Relaxed structures: amorphous Hf0.8Ba0.2O1.1N0.47 on GaN

The learned potential PET-MAD made the insulator by melting and quenching. DFT then relaxed each cell, the stacks only partly.

A periodic stack with two interfaces, and hydrogen caps where the channel is cut (Ba8Ga120H18Hf33N142O50), relaxed in r2SCAN:
371
Lattice="9.5674 5.5237 0 -9.5674 5.5237 0 0 0 47.3486" pbc="T T T"
Ga 3.158 5.484 -0.004
Ga 4.764 8.289 0.039
Ga -6.413 5.51 0.125
Ga 1.643 8.269 0.089
Ga -0.016 11.03 0.072
Ga -1.587 2.769 0.502
N 0.032 1.843 0.646
N 3.169 1.855 0.614
N -1.599 4.639 0.586
N 1.542 4.566 0.592
N 4.796 4.602 0.613
N 0.033 7.321 0.638
N -3.174 7.361 0.6
N -1.591 10.084 0.647
N -4.801 4.598 0.693
N 3.231 7.318 0.691
N 6.375 7.338 0.659
N 1.559 10.118 0.709
Ga 1.577 4.597 2.535
Ga -3.189 7.374 2.549
Ga 0.044 1.83 2.628
Ga 3.186 1.856 2.562
Ga -4.782 4.608 2.612
Ga 4.779 4.6 2.564
Ga -1.59 4.658 2.596
Ga 6.348 7.343 2.641
Ga 0 7.356 2.566
Ga 3.192 7.352 2.609
Ga -1.597 10.111 2.586
Ga 1.591 10.12 2.629
N 0 0 3.237
N -4.784 2.762 3.237
N -1.595 2.762 3.237
N 1.595 2.762 3.237
N 4.784 2.762 3.237
N -6.378 5.524 3.237
N -3.189 5.524 3.237
N 0 5.524 3.237
N 3.189 5.524 3.237
N 6.378 5.524 3.237
N -1.595 8.286 3.237
N 1.595 8.286 3.237
Ga 0 0 5.194
Ga -4.784 2.762 5.194
Ga -1.595 2.762 5.194
Ga 1.595 2.762 5.194
Ga 4.784 2.762 5.194
Ga -6.378 5.524 5.194
Ga -3.189 5.524 5.194
Ga 0 5.524 5.194
Ga 3.189 5.524 5.194
Ga 6.378 5.524 5.194
Ga -1.595 8.286 5.194
Ga 1.595 8.286 5.194
N -3.189 1.841 5.835
N 0 1.841 5.835
N 3.189 1.841 5.835
N -7.973 4.603 5.835
N -4.784 4.603 5.835
N -1.595 4.603 5.835
N 1.595 4.603 5.835
N 4.784 4.603 5.835
N 7.973 4.603 5.835
N -3.189 7.365 5.835
N 0 7.365 5.835
N 3.189 7.365 5.835
Ga -3.189 1.841 7.792
Ga 0 1.841 7.792
Ga 3.189 1.841 7.792
Ga -7.973 4.603 7.792
Ga -4.784 4.603 7.792
Ga -1.595 4.603 7.792
Ga 1.595 4.603 7.792
Ga 4.784 4.603 7.792
Ga 7.973 4.603 7.792
Ga -3.189 7.365 7.792
Ga 0 7.365 7.792
Ga 3.189 7.365 7.792
N 0 0 8.432
N -4.784 2.762 8.432
N -1.595 2.762 8.432
N 1.595 2.762 8.432
N 4.784 2.762 8.432
N -6.378 5.524 8.432
N -3.189 5.524 8.432
N 0 5.524 8.432
N 3.189 5.524 8.432
N 6.378 5.524 8.432
N -1.595 8.286 8.432
N 1.595 8.286 8.432
Ga 0 0 10.389
Ga -4.784 2.762 10.389
Ga -1.595 2.762 10.389
Ga 1.595 2.762 10.389
Ga 4.784 2.762 10.389
Ga -6.378 5.524 10.389
Ga -3.189 5.524 10.389
Ga 0 5.524 10.389
Ga 3.189 5.524 10.389
Ga 6.378 5.524 10.389
Ga -1.595 8.286 10.389
Ga 1.595 8.286 10.389
N -3.189 1.841 11.029
N 0 1.841 11.029
N 3.189 1.841 11.029
N -7.973 4.603 11.029
N -4.784 4.603 11.029
N -1.595 4.603 11.029
N 1.595 4.603 11.029
N 4.784 4.603 11.029
N 7.973 4.603 11.029
N -3.189 7.365 11.029
N 0 7.365 11.029
N 3.189 7.365 11.029
H -3.189 1.841 12.049
H 0 1.841 12.049
H 3.189 1.841 12.049
H -7.973 4.603 12.049
H -1.595 4.603 12.049
H 4.784 4.603 12.049
H -3.189 7.365 12.049
H 0 7.365 12.049
H 3.189 7.365 12.049
H -3.189 1.841 16.009
H 0 1.841 16.009
H 3.189 1.841 16.009
H -7.973 4.603 16.009
H -1.595 4.603 16.009
H 4.784 4.603 16.009
H -3.189 7.365 16.009
H 0 7.365 16.009
H 3.189 7.365 16.009
N -3.189 1.841 17.029
N 0 1.841 17.029
N 3.189 1.841 17.029
N -7.973 4.603 17.029
N -4.784 4.603 17.029
N -1.595 4.603 17.029
N 1.595 4.603 17.029
N 4.784 4.603 17.029
N 7.973 4.603 17.029
N -3.189 7.365 17.029
N 0 7.365 17.029
N 3.189 7.365 17.029
Ga 0 0 17.669
Ga -4.784 2.762 17.669
Ga -1.595 2.762 17.669
Ga 1.595 2.762 17.669
Ga 4.784 2.762 17.669
Ga -6.378 5.524 17.669
Ga -3.189 5.524 17.669
Ga 0 5.524 17.669
Ga 3.189 5.524 17.669
Ga 6.378 5.524 17.669
Ga -1.595 8.286 17.669
Ga 1.595 8.286 17.669
N 0 0 19.626
N -4.784 2.762 19.626
N -1.595 2.762 19.626
N 1.595 2.762 19.626
N 4.784 2.762 19.626
N -6.378 5.524 19.626
N -3.189 5.524 19.626
N 0 5.524 19.626
N 3.189 5.524 19.626
N 6.378 5.524 19.626
N -1.595 8.286 19.626
N 1.595 8.286 19.626
Ga -3.189 1.841 20.266
Ga 0 1.841 20.266
Ga 3.189 1.841 20.266
Ga -7.973 4.603 20.266
Ga -4.784 4.603 20.266
Ga -1.595 4.603 20.266
Ga 1.595 4.603 20.266
Ga 4.784 4.603 20.266
Ga 7.973 4.603 20.266
Ga -3.189 7.365 20.266
Ga 0 7.365 20.266
Ga 3.189 7.365 20.266
N -3.189 1.841 22.223
N 0 1.841 22.223
N 3.189 1.841 22.223
N -7.973 4.603 22.223
N -4.784 4.603 22.223
N -1.595 4.603 22.223
N 1.595 4.603 22.223
N 4.784 4.603 22.223
N 7.973 4.603 22.223
N -3.189 7.365 22.223
N 0 7.365 22.223
N 3.189 7.365 22.223
Ga 0 0 22.863
Ga -4.784 2.762 22.863
Ga -1.595 2.762 22.863
Ga 1.595 2.762 22.863
Ga 4.784 2.762 22.863
Ga -6.378 5.524 22.863
Ga -3.189 5.524 22.863
Ga 0 5.524 22.863
Ga 3.189 5.524 22.863
Ga 6.378 5.524 22.863
Ga -1.595 8.286 22.863
Ga 1.595 8.286 22.863
N 0 0 24.82
N -4.784 2.762 24.82
N -1.595 2.762 24.82
N 1.595 2.762 24.82
N 4.784 2.762 24.82
N -6.378 5.524 24.82
N -3.189 5.524 24.82
N 0 5.524 24.82
N 3.189 5.524 24.82
N 6.378 5.524 24.82
N -1.595 8.286 24.82
N 1.595 8.286 24.82
Ga 3.171 1.833 25.437
Ga 1.615 4.592 25.419
Ga 4.797 4.623 25.431
Ga 0.006 7.395 25.419
Ga -0.003 1.834 25.501
Ga -7.983 4.612 25.475
Ga -4.785 4.592 25.521
Ga -1.625 4.58 25.452
Ga 7.979 4.619 25.503
Ga -3.176 7.35 25.467
Ga 3.2 7.389 25.467
Ga 6.365 7.368 25.517
N 0.024 1.847 27.421
N 3.176 1.856 27.394
N -7.971 4.623 27.394
N -1.621 4.597 27.436
N 1.609 4.642 27.372
N 4.807 4.613 27.377
N 0.001 7.392 27.379
N 3.216 7.42 27.377
N 6.356 7.374 27.449
N -1.568 10.133 27.438
N -4.776 4.614 27.493
N -3.195 7.344 27.475
Ga -0.018 5.536 27.639
Ga 4.765 2.783 27.761
Ga -6.394 5.547 28.02
Ga 3.22 5.576 27.971
Ga -1.574 2.712 28.135
Ga -1.6 8.304 28.07
Ga 1.626 8.301 28.052
Ga 0.035 0.02 28.181
Ga 1.579 2.81 28.152
Ga -3.194 5.506 28.225
Ga 6.409 5.52 28.163
Ga 4.782 8.282 28.229
O 3.4 5.789 29.73
O -6.54 5.613 29.911
O -1.461 8.082 29.88
N 1.604 8.378 29.925
N -1.585 2.619 29.983
N 1.796 3.029 29.951
N 6.416 5.457 30.012
O -3.104 5.354 30.062
N -9.458 5.518 30.092
N -4.858 2.853 30.23
Hf -6.57 3.864 30.845
Hf -0.129 9.046 30.921
Hf 1.694 1.453 31.015
Hf 4.866 6.285 30.973
Hf -2.88 3.575 31.055
Ba 1.235 5.421 31.064
Hf 8.004 6.309 31.124
O 6.412 7.257 32.126
O 3.8 5.266 32.317
Ba -2.732 7.057 32.255
O -0.034 7.535 32.316
O -1.532 10.005 32.274
O 0.062 1.653 32.409
O 1.781 9.653 32.468
O -1.698 4.274 32.561
N 2.971 1.717 32.697
Hf 3.47 3.676 33.44
N 1.356 4.341 33.408
Hf -0.377 3.287 33.714
O 5.556 3.547 33.746
Hf -7.733 5.918 33.916
Hf 0.48 8.509 34.008
Hf 7.331 4.354 34.268
N -0.017 10.455 34.479
O -1.461 8.141 34.6
O -6.713 4.784 35.145
O 1.176 1.802 35.154
O -0.497 4.757 35.22
Hf 1.453 5.413 35.183
O 3.21 4.409 35.354
N 1.591 7.507 35.38
O -1.397 2.356 35.451
Hf -0.331 0.608 36.136
O 7.327 5.218 36.148
Hf 2.338 9.157 36.716
Hf -0.793 3.633 36.924
Ba 3.12 2.587 37.186
O 1.006 4.75 37.192
Ba 5.538 7.246 37.513
N 0.781 10.239 37.479
O -5.466 4.328 37.592
O -2.53 4.158 37.699
N 0.051 1.975 37.788
O -4.069 7.07 37.812
O 2.852 7.527 38.042
Ba -1.847 8.602 38.014
Hf -3.997 5.282 38.45
Hf 1.992 5.815 38.544
Hf 0.79 0.574 39.04
N 3.467 4.634 38.96
O -3.654 2.268 40.025
O 6.208 4.213 40.127
O 1.977 1.875 40.182
O 1.041 6.156 40.218
N -0.789 0.615 40.299
O -2.168 6.497 40.35
O -1.23 3.955 40.437
O -4.734 4.97 40.358
O -0.748 8.754 40.451
O -7.74 4.818 40.683
Hf 4.195 4.182 40.768
Ba 3.14 8.006 40.866
Hf 6.778 6.108 41.086
Hf -6.146 6.246 41.166
Hf -0.554 5.691 41.342
N -4.795 7.798 41.33
Hf -0.21 2.429 41.386
Hf -3.142 3.744 41.43
Hf -2.586 8.211 41.421
O 4.761 5.92 41.561
Hf -0.033 10.129 41.64
N -2.085 2.159 42.276
O 0.411 4.076 42.518
N 7.563 4.653 42.519
O -0.748 7.203 42.705
O 0.518 1.096 42.767
O -4.706 3.516 42.804
O -2.202 5.005 42.796
O 3.323 4 42.911
N -6.145 6.162 43.236
O 1.965 6.51 43.225
O -3.18 7.789 43.372
Hf -5.163 7.963 43.588
O 0.587 9.57 43.555
Ba 4.633 6.388 44.051
Hf 1.685 4.576 44.151
Hf -1.99 6.413 44.328
Hf 0.754 7.628 44.31
Hf -7.996 6.274 44.421
Hf -5.027 4.574 44.517
Hf -1.471 10.02 44.507
Ba -1.514 2.927 44.612
N 1.443 2.647 45.197
N -0.061 5.609 45.154
N -3.399 5.407 45.388
N -1.271 8.203 45.378
O 4.668 2.766 45.486
O 6.685 5.539 45.493
O -0.093 0.147 45.555
O -4.645 2.902 45.572
O -6.581 5.3 45.648
O 2.946 5.261 45.556
O 1.959 8.204 45.67
Ga 1.621 2.771 47.125
Ga 0.032 5.545 47.11
Ga -3.259 5.524 47.274
Ga 6.404 5.482 47.329
Ga -1.537 8.233 47.269
Ga -4.783 8.279 47.279
